Relaxed structures from a DFT study of the bcc W(110) / 12.3 Si atoms per nm² / bcc W(110) junction

They can include metastable forms and reference structures, such as a clean host or a free molecule. Learned potentials proposed many of the starting structures, and made any amorphous part.

One of the parted halves (Si4W41), relaxed in r2SCAN with the first 16 atoms held:
45
Lattice="7.7624 0 0 2.5875 7.3185 0 0 0 36" pbc="T T F"
W 3.881 0 6.5
W 1.294 0.915 6.5
W 6.469 1.83 6.5
W 3.881 2.744 6.5
W 1.294 3.659 6.5
W 6.469 4.574 6.5
W 3.881 5.489 6.5
W 9.056 6.404 6.5
W 0 0 8.741
W 5.175 0.915 8.741
W 2.587 1.83 8.741
W 7.762 2.744 8.741
W 5.175 3.659 8.741
W 2.587 4.574 8.741
W 7.762 5.489 8.741
W 5.175 6.404 8.741
W 1.295 0.916 10.986
W 6.469 1.83 10.983
W 3.88 2.744 10.986
W 9.053 3.664 10.986
W 6.467 4.573 10.996
W 3.881 5.489 10.983
W 9.058 6.405 10.996
W 6.472 7.314 10.986
W 5.169 0.919 13.22
W 2.587 1.83 13.215
W 7.768 2.741 13.22
W 5.188 3.669 13.225
W 2.59 4.568 13.22
W 7.762 5.489 13.249
W 5.173 6.41 13.22
W 10.337 7.31 13.226
W 6.469 1.83 15.42
W 9.02 3.711 15.407
W 3.881 5.489 15.423
W 6.505 7.268 15.407
W 1.297 0.918 15.462
W 3.878 2.742 15.462
W 6.482 4.585 15.506
W 9.043 6.394 15.507
Si 5.031 1.223 17.378
Si 7.905 2.437 17.377
Si 2.831 4.336 17.378
Si 4.93 6.644 17.378
W 2.587 1.83 17.552

One of the parted halves (Si3W40), relaxed in r2SCAN with the first 16 atoms held:
43
Lattice="7.7624 0 0 2.5875 7.3185 0 0 0 36" pbc="T T F"
W 7.68 0.076 26.317
W 5.093 0.99 26.317
W 2.505 1.905 26.317
W 7.68 2.82 26.317
W 5.093 3.735 26.317
W 2.505 4.65 26.317
W 7.68 5.564 26.317
W 5.093 6.479 26.317
W 3.799 0.076 28.557
W 1.212 0.99 28.557
W 6.387 1.905 28.557
W 3.799 2.82 28.557
W 8.974 3.735 28.557
W 6.387 4.65 28.557
W 3.799 5.564 28.557
W 8.974 6.479 28.557
W 7.68 0.075 17.691
Si 7.827 2.564 17.738
Si 2.359 4.904 17.738
W 1.279 0.968 19.585
W 6.279 1.882 19.639
W 8.974 3.734 19.607
W 3.907 5.585 19.639
W 8.907 6.5 19.585
Si 3.799 0.075 19.654
W 3.776 2.861 19.661
W 6.41 4.607 19.661
W 7.68 0.075 21.819
W 2.539 1.913 21.84
W 7.683 2.793 21.838
W 5.093 3.734 21.818
W 2.503 4.676 21.837
W 7.647 5.556 21.84
W 5.093 0.981 21.85
W 5.093 6.488 21.85
W 3.799 0.075 24.089
W 1.211 0.989 24.074
W 6.387 1.906 24.068
W 3.795 2.824 24.066
W 8.974 3.735 24.066
W 6.391 4.646 24.066
W 3.798 5.563 24.068
W 8.975 6.481 24.074

One of the parted halves (Si4W42), relaxed in r2SCAN with the first 16 atoms held:
46
Lattice="7.7624 0 0 2.5875 7.3185 0 0 0 36" pbc="T T F"
W 3.881 0 6.5
W 1.294 0.915 6.5
W 6.469 1.83 6.5
W 3.881 2.744 6.5
W 1.294 3.659 6.5
W 6.469 4.574 6.5
W 3.881 5.489 6.5
W 9.056 6.404 6.5
W 0 0 8.741
W 5.175 0.915 8.741
W 2.587 1.83 8.741
W 7.762 2.744 8.741
W 5.175 3.659 8.741
W 2.587 4.574 8.741
W 7.762 5.489 8.741
W 5.175 6.404 8.741
W 1.293 0.915 10.981
W 6.467 1.832 10.98
W 3.879 2.743 10.996
W 9.054 3.661 10.979
W 6.468 4.574 11
W 3.883 5.488 10.979
W 9.057 6.405 10.996
W 6.469 7.316 10.98
W 5.174 0.916 13.231
W 2.598 1.839 13.211
W 7.771 2.732 13.223
W 5.187 3.67 13.226
W 2.586 4.575 13.232
W 7.749 5.48 13.226
W 5.164 6.417 13.222
W 10.337 7.311 13.211
W 6.446 1.864 15.394
W 9.032 3.691 15.397
W 3.903 5.459 15.396
W 6.488 7.286 15.394
W 1.293 0.915 15.498
W 6.467 4.576 15.519
W 3.909 2.765 15.561
W 9.025 6.384 15.561
Si 5.174 0.915 17.434
Si 7.869 2.589 17.385
Si 2.587 4.575 17.435
Si 5.066 6.56 17.385
W 0.005 0.006 17.541
W 2.58 1.824 17.541

One of the parted halves (Si3W39), relaxed in r2SCAN with the first 16 atoms held:
42
Lattice="7.7624 0 0 2.5875 7.3185 0 0 0 36" pbc="T T F"
W 7.68 0.076 26.317
W 5.093 0.99 26.317
W 2.505 1.905 26.317
W 7.68 2.82 26.317
W 5.093 3.735 26.317
W 2.505 4.65 26.317
W 7.68 5.564 26.317
W 5.093 6.479 26.317
W 3.799 0.076 28.557
W 1.212 0.99 28.557
W 6.387 1.905 28.557
W 3.799 2.82 28.557
W 8.974 3.735 28.557
W 6.387 4.65 28.557
W 3.799 5.564 28.557
W 8.974 6.479 28.557
Si 7.682 0.074 17.908
Si 5.096 3.733 17.905
W 6.361 1.886 19.532
W 3.829 5.58 19.532
Si 3.802 0.075 19.671
W 1.288 1.037 19.68
W 3.731 2.763 19.673
W 8.976 3.734 19.698
W 6.459 4.705 19.673
W 8.902 6.43 19.681
W 7.682 0.075 21.804
W 5.115 1.006 21.847
W 7.69 2.827 21.818
W 5.094 3.734 21.805
W 2.498 4.642 21.818
W 5.073 6.461 21.847
W 2.526 1.877 21.866
W 7.662 5.59 21.866
W 3.8 0.075 24.083
W 1.209 0.994 24.077
W 6.387 1.905 24.063
W 3.798 2.824 24.079
W 8.975 3.735 24.059
W 6.389 4.646 24.079
W 3.799 5.564 24.063
W 8.978 6.476 24.077

One of the parted halves (Si5W42), relaxed in r2SCAN with the first 16 atoms held:
47
Lattice="7.7624 0 0 2.5875 7.3185 0 0 0 36" pbc="T T F"
W 3.881 0 6.5
W 1.294 0.915 6.5
W 6.469 1.83 6.5
W 3.881 2.744 6.5
W 1.294 3.659 6.5
W 6.469 4.574 6.5
W 3.881 5.489 6.5
W 9.056 6.404 6.5
W 0 0 8.741
W 5.175 0.915 8.741
W 2.587 1.83 8.741
W 7.762 2.744 8.741
W 5.175 3.659 8.741
W 2.587 4.574 8.741
W 7.762 5.489 8.741
W 5.175 6.404 8.741
W 3.88 0 10.989
W 1.291 0.915 10.98
W 6.473 1.832 11.007
W 3.88 2.745 10.985
W 9.054 3.657 10.998
W 6.469 4.571 10.98
W 3.875 5.484 10.983
W 9.056 6.402 10.985
W 5.2 0.931 13.213
W 2.589 1.836 13.229
W 7.756 2.74 13.24
W 5.171 3.661 13.235
W 2.578 4.569 13.228
W 7.768 5.487 13.225
W 5.174 6.402 13.182
W 2.588 7.313 13.234
W 1.291 0.947 15.427
W 3.905 2.73 15.425
W 6.5 4.56 15.427
W 9.047 6.429 15.427
W 6.447 7.306 15.385
W 9.035 3.641 15.542
W 3.878 5.487 15.475
W 6.447 1.811 15.599
Si 5.065 3.958 17.429
Si 2.828 7.112 17.434
Si 4.978 0.723 17.512
Si 2.445 1.966 17.468
Si 7.854 5.302 17.466
W 5.378 6.554 17.544
W 2.583 4.559 17.571

One of the parted halves (Si2W39), relaxed in r2SCAN with the first 16 atoms held:
41
Lattice="7.7624 0 0 2.5875 7.3185 0 0 0 36" pbc="T T F"
W 7.68 0.076 26.317
W 5.093 0.99 26.317
W 2.505 1.905 26.317
W 7.68 2.82 26.317
W 5.093 3.735 26.317
W 2.505 4.65 26.317
W 7.68 5.564 26.317
W 5.093 6.479 26.317
W 3.799 0.076 28.557
W 1.212 0.99 28.557
W 6.387 1.905 28.557
W 3.799 2.82 28.557
W 8.974 3.735 28.557
W 6.387 4.65 28.557
W 3.799 5.564 28.557
W 8.974 6.479 28.557
Si 7.68 0.076 17.918
Si 3.799 0.076 19.649
W 6.386 1.86 19.615
W 3.798 5.611 19.615
W 1.308 1.057 19.658
W 3.796 2.82 19.69
W 8.974 3.735 19.699
W 6.389 4.65 19.69
W 8.878 6.414 19.659
W 7.68 0.076 21.824
W 5.112 0.998 21.845
W 2.544 1.89 21.844
W 7.686 2.814 21.818
W 5.093 3.735 21.805
W 2.499 4.656 21.818
W 7.641 5.58 21.844
W 5.073 6.473 21.845
W 3.799 0.076 24.087
W 1.208 0.993 24.076
W 6.385 1.907 24.069
W 3.796 2.826 24.078
W 8.974 3.735 24.059
W 6.389 4.645 24.078
W 3.8 5.563 24.069
W 8.977 6.477 24.076

One of the parted halves (Si4W41), relaxed in r2SCAN with the first 16 atoms held:
45
Lattice="7.7624 0 0 2.5875 7.3185 0 0 0 36" pbc="T T F"
W 3.881 0 6.5
W 1.294 0.915 6.5
W 6.469 1.83 6.5
W 3.881 2.744 6.5
W 1.294 3.659 6.5
W 6.469 4.574 6.5
W 3.881 5.489 6.5
W 9.056 6.404 6.5
W 0 0 8.741
W 5.175 0.915 8.741
W 2.587 1.83 8.741
W 7.762 2.744 8.741
W 5.175 3.659 8.741
W 2.587 4.574 8.741
W 7.762 5.489 8.741
W 5.175 6.404 8.741
W 1.295 0.915 10.986
W 6.469 1.829 10.982
W 3.88 2.743 10.986
W 9.053 3.664 10.986
W 6.467 4.572 10.996
W 3.881 5.489 10.982
W 9.058 6.405 10.996
W 6.472 7.314 10.985
W 5.169 0.918 13.219
W 2.588 1.829 13.215
W 7.768 2.74 13.22
W 5.188 3.668 13.225
W 2.59 4.567 13.221
W 7.763 5.488 13.248
W 5.173 6.41 13.22
W 10.337 7.309 13.226
W 6.469 1.829 15.42
W 9.02 3.71 15.407
W 3.882 5.488 15.423
W 6.505 7.267 15.407
W 1.297 0.917 15.461
W 3.879 2.742 15.463
W 6.482 4.584 15.506
W 9.043 6.393 15.508
Si 5.031 1.219 17.377
Si 7.905 2.433 17.378
Si 2.83 4.335 17.378
Si 4.93 6.643 17.378
W 2.587 1.829 17.552

One of the parted halves (Si3W40), relaxed in r2SCAN with the first 16 atoms held:
43
Lattice="7.7624 0 0 2.5875 7.3185 0 0 0 36" pbc="T T F"
W 7.68 0.076 26.317
W 5.093 0.99 26.317
W 2.505 1.905 26.317
W 7.68 2.82 26.317
W 5.093 3.735 26.317
W 2.505 4.65 26.317
W 7.68 5.564 26.317
W 5.093 6.479 26.317
W 3.799 0.076 28.557
W 1.212 0.99 28.557
W 6.387 1.905 28.557
W 3.799 2.82 28.557
W 8.974 3.735 28.557
W 6.387 4.65 28.557
W 3.799 5.564 28.557
W 8.974 6.479 28.557
W 7.681 0.073 17.691
Si 7.826 2.563 17.738
Si 2.36 4.903 17.739
W 1.279 0.968 19.585
W 6.279 1.882 19.639
W 8.974 3.734 19.608
W 3.908 5.585 19.64
W 8.908 6.499 19.586
Si 3.8 0.075 19.654
W 3.776 2.86 19.661
W 6.41 4.607 19.661
W 7.681 0.075 21.819
W 2.539 1.913 21.84
W 7.683 2.792 21.838
W 5.093 3.734 21.818
W 2.503 4.676 21.838
W 7.647 5.556 21.84
W 5.093 0.98 21.851
W 5.093 6.488 21.85
W 3.799 0.075 24.089
W 1.211 0.988 24.074
W 6.388 1.906 24.068
W 3.795 2.823 24.066
W 8.974 3.734 24.066
W 6.391 4.646 24.066
W 3.798 5.563 24.068
W 8.975 6.481 24.074
